Relaxed structures: P4/mmm TlAlF4(001) on Fm-3m CaO(100)

4 cells of TlAlF4(001) on 5 of CaO(100), with [100] along [01-3]; the film is strained by +4.6% and +4.6% in the plane and −2.6% along its normal. The learned potential PET-MAD placed the film on the substrate, for up to three pairs of terminations. DFT then relaxed up to 6 Å on each side of the interface, with the rest of the substrate held and the rest of the film rigid, and the same atoms of each slab alone.

The interface (12 Al, 40 Ca, 48 F, 40 O and 12 Tl atoms), relaxed in r2SCAN+rVV10:
152
Lattice="3.3892 6.7783 0 -6.7783 3.3892 0 0 0 50.4" pbc="T T F"
Ca -1.694 1.692 6.979
O -3.39 3.386 7.01
O -0.001 3.386 7.01
Ca -5.083 5.081 6.979
Ca -1.694 5.081 6.979
Ca 1.696 5.081 6.979
O -3.39 6.775 7.01
O -0.001 6.775 7.01
O 3.389 6.775 7.01
Ca -1.694 8.47 6.979
Ca -6.778 3.388 9.345
Ca -3.389 3.388 9.345
Ca 0.001 3.388 9.345
Ca -3.389 6.777 9.345
Ca 0.001 6.777 9.345
O -1.695 1.694 9.354
O -5.085 5.084 9.354
O -1.695 5.084 9.354
O 1.694 5.084 9.354
O -1.695 8.473 9.354
O 0 0 11.736
Ca -1.695 1.695 11.736
O -3.389 3.389 11.736
O 0 3.389 11.736
Ca -5.084 5.084 11.736
Ca -1.695 5.084 11.736
Ca 1.695 5.084 11.736
O -3.389 6.778 11.736
O 0 6.778 11.736
Ca -1.695 8.473 11.736
Ca 0 0 14.133
O -1.695 1.695 14.133
Ca -3.389 3.389 14.133
Ca 0 3.389 14.133
O -5.084 5.084 14.133
O -1.695 5.084 14.133
O 1.695 5.084 14.133
Ca -3.389 6.778 14.133
Ca 0 6.778 14.133
O -1.695 8.473 14.133
O 0 0 16.529
Ca -1.695 1.695 16.529
O -3.389 3.389 16.529
O 0 3.389 16.529
Ca -5.084 5.084 16.529
Ca -1.695 5.084 16.529
Ca 1.695 5.084 16.529
O -3.389 6.778 16.529
O 0 6.778 16.529
Ca -1.695 8.473 16.529
Ca 0 0 18.926
O -1.695 1.695 18.926
Ca -3.389 3.389 18.926
Ca 0 3.389 18.926
O -5.084 5.084 18.926
O -1.695 5.084 18.926
O 1.695 5.084 18.926
Ca -3.389 6.778 18.926
Ca 0 6.778 18.926
O -1.695 8.473 18.926
Ca -1.686 1.69 21.319
O -6.773 3.394 21.314
O -3.383 3.383 21.317
O -0.002 3.389 21.346
Ca -5.08 5.094 21.316
Ca -1.7 5.073 21.32
Ca 1.683 5.088 21.317
O -3.395 6.784 21.315
O -0.007 6.772 21.318
Ca -1.694 8.471 21.288
Ca -6.731 3.395 23.65
O -1.695 8.472 23.596
O -1.684 1.665 23.663
Ca -3.385 3.345 23.66
Ca 0 3.385 23.747
O -5.057 5.094 23.651
O -1.724 5.073 23.666
O 1.683 5.111 23.654
Ca -3.402 6.826 23.655
Ca -0.045 6.767 23.664
Tl -3.317 5.114 26.421
Tl 1.744 6.829 26.42
F -2.518 2.598 27.004
F -5.905 4.261 27.009
F -0.777 5.984 27.001
F -4.153 7.641 27.006
Al -2.498 2.581 28.746
Al -5.887 4.272 28.747
F -1.653 4.278 28.749
F 0.92 5.13 28.748
F -5.009 5.95 28.749
Al -0.783 5.962 28.745
Al -4.174 7.652 28.744
F -0.816 1.713 28.752
F -4.185 3.441 28.768
F -2.486 6.787 28.769
F 0.074 7.652 28.77
F -3.353 9.358 28.774
F -2.49 2.589 30.488
F -5.894 4.287 30.49
F -0.778 5.949 30.488
F -4.186 7.643 30.487
Tl 0.056 3.419 31.792
Tl -3.333 5.114 31.792
Tl 1.75 6.808 31.792
Tl -1.639 8.503 31.792
F -2.489 2.573 33.096
F -5.878 4.268 33.096
F -0.794 5.962 33.096
F -4.183 7.657 33.096
F -0.794 1.726 34.839
Al -2.489 2.574 34.84
F -4.183 3.421 34.839
Al -5.878 4.268 34.84
F -1.643 4.269 34.839
F 0.901 5.115 34.839
F -5.032 5.963 34.839
Al -0.795 5.963 34.84
F -2.488 6.81 34.839
Al -4.184 7.657 34.84
F 0.052 7.658 34.839
F -3.337 9.352 34.839
F -2.488 2.574 36.584
F -5.877 4.268 36.584
F -0.793 5.963 36.584
F -4.182 7.657 36.584
Tl 0.056 3.419 37.89
Tl -3.333 5.114 37.89
Tl 1.75 6.808 37.89
Tl -1.639 8.503 37.89
F -2.489 2.58 39.192
F -5.876 4.28 39.191
F -0.792 5.974 39.191
F -4.184 7.664 39.192
F -0.788 1.75 40.922
Al -2.489 2.58 40.939
F -4.193 3.41 40.92
Al -5.879 4.276 40.938
F -1.628 4.268 40.916
F 0.891 5.104 40.92
F -5.051 5.98 40.925
Al -0.795 5.97 40.938
F -2.482 6.833 40.922
Al -4.184 7.664 40.939
F 0.033 7.675 40.925
F -3.322 9.352 40.916
F -2.489 2.585 42.679
F -5.881 4.272 42.679
F -0.797 5.966 42.679
F -4.183 7.669 42.679
Tl 0.053 3.428 43.425
Tl -1.641 8.511 43.425

The strained slab of P4/mmm TlAlF4(001) alone (12 Al, 48 F and 12 Tl atoms), relaxed in r2SCAN+rVV10:
72
Lattice="3.3892 6.7783 0 -6.7783 3.3892 0 0 0 30.24" pbc="T T F"
Tl -3.343 5.122 6.615
Tl 1.757 6.816 6.621
F -2.489 2.576 7.293
F -5.878 4.277 7.287
F -0.786 5.962 7.281
F -4.18 7.662 7.291
F -0.804 1.711 9.034
Al -2.489 2.579 9.029
F -4.172 3.448 9.039
Al -5.878 4.274 9.021
F -1.659 4.282 9.032
F 0.914 5.136 9.034
F -5.01 5.959 9.041
Al -0.79 5.967 9.02
F -2.499 6.787 9.041
Al -4.179 7.661 9.026
F 0.076 7.654 9.048
F -3.36 9.37 9.03
F -2.493 2.583 10.772
F -5.88 4.277 10.765
F -0.791 5.965 10.764
F -4.174 7.665 10.77
Tl 0.054 3.41 12.07
Tl -3.335 5.104 12.07
Tl 1.748 6.799 12.07
Tl -1.641 8.493 12.07
F -2.49 2.564 13.374
F -5.88 4.258 13.374
F -0.796 5.953 13.374
F -4.185 7.647 13.374
F -0.796 1.717 15.118
Al -2.491 2.564 15.118
F -4.185 3.411 15.118
Al -5.88 4.259 15.118
F -1.645 4.259 15.117
F 0.899 5.106 15.118
F -5.034 5.954 15.117
Al -0.796 5.954 15.118
F -2.49 6.801 15.118
Al -4.186 7.648 15.118
F 0.05 7.648 15.117
F -3.339 9.343 15.117
F -2.49 2.564 16.862
F -5.879 4.258 16.862
F -0.795 5.953 16.862
F -4.184 7.648 16.862
Tl 0.054 3.41 18.168
Tl -3.335 5.104 18.168
Tl 1.748 6.799 18.168
Tl -1.641 8.493 18.168
F -2.491 2.57 19.47
F -5.878 4.27 19.469
F -0.794 5.965 19.469
F -4.186 7.654 19.47
F -0.79 1.74 21.2
Al -2.491 2.571 21.217
F -4.195 3.4 21.198
Al -5.881 4.266 21.217
F -1.63 4.258 21.195
F 0.889 5.095 21.198
F -5.053 5.971 21.204
Al -0.797 5.961 21.217
F -2.484 6.824 21.2
Al -4.186 7.655 21.217
F 0.031 7.665 21.204
F -3.324 9.342 21.195
F -2.491 2.576 22.957
F -5.883 4.262 22.957
F -0.799 5.957 22.957
F -4.185 7.659 22.957
Tl 0.051 3.418 23.703
Tl -1.643 8.502 23.703
